Relaxed structures: P4/nmm LaSF(001) on P63/mmc MoSe2(0001)

3 cells of LaSF(001) on 5 of MoSe2(0001), with [110] along [1-100]; the film is strained by +0.4% and −3.4% in the plane and +1.8% along its normal. The learned potential PET-MAD placed the film on the substrate, for up to three pairs of terminations. DFT then relaxed up to 6 Å on each side of the interface, with the rest of the substrate held and the rest of the film rigid, and the same atoms of each slab alone.

The interface (18 F, 18 La, 20 Mo, 18 S and 40 Se atoms), relaxed in r2SCAN+rVV10:
114
Lattice="0 5.733 0 -8.2749 -2.8665 0 0 0 60.48" pbc="T T F"
Se -6.615 -1.911 7.538
Se -8.27 0.955 7.538
Se -4.96 0.955 7.538
Se -1.65 0.955 7.538
Se -3.305 3.822 7.538
Mo -8.272 -0.956 9.193
Mo -4.962 -0.956 9.193
Mo -6.617 1.91 9.193
Mo -3.307 1.91 9.193
Mo -1.652 4.777 9.193
Se -6.617 -1.912 10.842
Se -8.273 0.954 10.842
Se -4.963 0.954 10.842
Se -1.653 0.954 10.842
Se -3.308 3.821 10.842
Se -4.965 -0.956 14.127
Se -6.62 1.911 14.127
Se -3.31 1.911 14.127
Se 0 1.911 14.127
Se -1.655 4.777 14.127
Mo -6.62 -1.911 15.786
Mo -4.965 0.956 15.786
Mo -1.655 0.956 15.786
Mo -3.31 3.822 15.786
Mo 0 3.822 15.786
Se -4.965 -0.956 17.445
Se -6.62 1.911 17.445
Se -3.31 1.911 17.445
Se 0 1.911 17.445
Se -1.655 4.777 17.445
Se -6.62 -1.911 20.69
Se -4.965 0.956 20.69
Se -1.655 0.956 20.69
Se -3.31 3.822 20.69
Se 0 3.822 20.69
Mo -4.965 -0.956 22.349
Mo -6.62 1.911 22.349
Mo -3.31 1.911 22.349
Mo 0 1.911 22.349
Mo -1.655 4.777 22.349
Se -6.62 -1.911 24.008
Se -4.965 0.956 24.008
Se -1.655 0.956 24.008
Se -3.31 3.822 24.008
Se 0 3.822 24.008
Se -8.274 -0.996 27.227
Se -4.967 -0.99 27.227
Se -6.621 1.869 27.227
Se -3.311 1.881 27.228
Se -1.654 4.745 27.227
Mo -6.619 -1.955 28.883
Mo -4.965 0.92 28.883
Mo -1.656 0.923 28.883
Mo -3.311 3.796 28.881
Mo -0.003 3.779 28.883
Se -8.27 -1.005 30.538
Se -4.97 -0.99 30.538
Se -6.624 1.858 30.537
Se -3.311 1.892 30.536
Se -1.653 4.748 30.538
S -3.46 0.324 33.755
S -6.219 3.225 33.768
S -0.703 3.216 33.766
La -6.219 0.339 34.669
La -0.703 0.339 34.67
La -3.461 3.205 34.668
F -7.6 -1.092 36.288
F -4.838 -1.094 36.29
F -7.597 1.773 36.286
F -4.839 1.77 36.281
F -2.083 1.769 36.283
F -2.083 4.638 36.289
La -3.461 0.337 37.898
La -6.219 3.205 37.896
La -0.703 3.204 37.897
S -6.219 0.337 38.755
S -0.703 0.338 38.755
S -3.461 3.204 38.755
S -3.461 0.337 40.862
S -6.219 3.204 40.862
S -0.702 3.204 40.862
La -6.22 0.337 41.722
La -0.704 0.337 41.722
La -3.462 3.203 41.722
F -7.599 -1.097 43.336
F -4.841 -1.096 43.338
F -7.599 1.771 43.338
F -4.84 1.77 43.336
F -2.082 1.771 43.338
F -2.082 4.636 43.336
La -3.462 0.338 44.952
La -6.22 3.205 44.952
La -0.703 3.204 44.952
S -6.219 0.337 45.811
S -0.703 0.338 45.811
S -3.461 3.204 45.811
S -3.461 0.337 47.918
S -6.219 3.204 47.918
S -0.702 3.204 47.918
La -6.221 0.335 48.777
La -0.705 0.335 48.777
La -3.463 3.201 48.777
F -7.591 -1.103 50.405
F -4.839 -1.102 50.406
F -7.597 1.764 50.406
F -4.833 1.764 50.405
F -2.08 1.764 50.406
F -2.074 4.63 50.405
La -3.459 0.326 52.043
La -6.217 3.192 52.043
La -0.701 3.192 52.043
S -6.215 0.33 52.974
S -0.699 0.33 52.974
S -3.457 3.197 52.974

The strained slab of P4/nmm LaSF(001) alone (18 F, 18 La and 18 S atoms), relaxed in r2SCAN+rVV10:
54
Lattice="0 5.733 0 -8.2749 -2.8665 0 0 0 33.6" pbc="T T F"
S -3.461 0.324 7.188
S -6.219 3.19 7.188
S -0.702 3.19 7.188
La -6.219 0.323 8.125
La -0.702 0.323 8.126
La -3.461 3.189 8.125
F -7.598 -1.11 9.742
F -4.839 -1.11 9.742
F -7.597 1.756 9.742
F -4.84 1.756 9.742
F -2.08 1.756 9.742
F -2.082 4.623 9.742
La -3.461 0.323 11.359
La -6.219 3.19 11.36
La -0.702 3.19 11.359
S -6.219 0.324 12.22
S -0.703 0.324 12.22
S -3.461 3.19 12.22
S -3.461 0.323 14.326
S -6.219 3.19 14.326
S -0.702 3.19 14.326
La -6.22 0.323 15.186
La -0.704 0.323 15.186
La -3.462 3.19 15.186
F -7.599 -1.11 16.8
F -4.841 -1.109 16.802
F -7.599 1.757 16.802
F -4.84 1.756 16.8
F -2.082 1.757 16.802
F -2.082 4.623 16.8
La -3.462 0.324 18.416
La -6.22 3.191 18.416
La -0.703 3.191 18.416
S -6.219 0.324 19.275
S -0.703 0.324 19.275
S -3.461 3.19 19.275
S -3.461 0.323 21.382
S -6.219 3.19 21.382
S -0.702 3.19 21.382
La -6.221 0.321 22.241
La -0.705 0.321 22.241
La -3.463 3.188 22.241
F -7.591 -1.117 23.869
F -4.839 -1.116 23.87
F -7.597 1.751 23.87
F -4.833 1.75 23.869
F -2.08 1.751 23.87
F -2.074 4.616 23.869
La -3.459 0.312 25.507
La -6.217 3.178 25.507
La -0.701 3.178 25.507
S -6.215 0.316 26.438
S -0.699 0.317 26.438
S -3.457 3.183 26.438
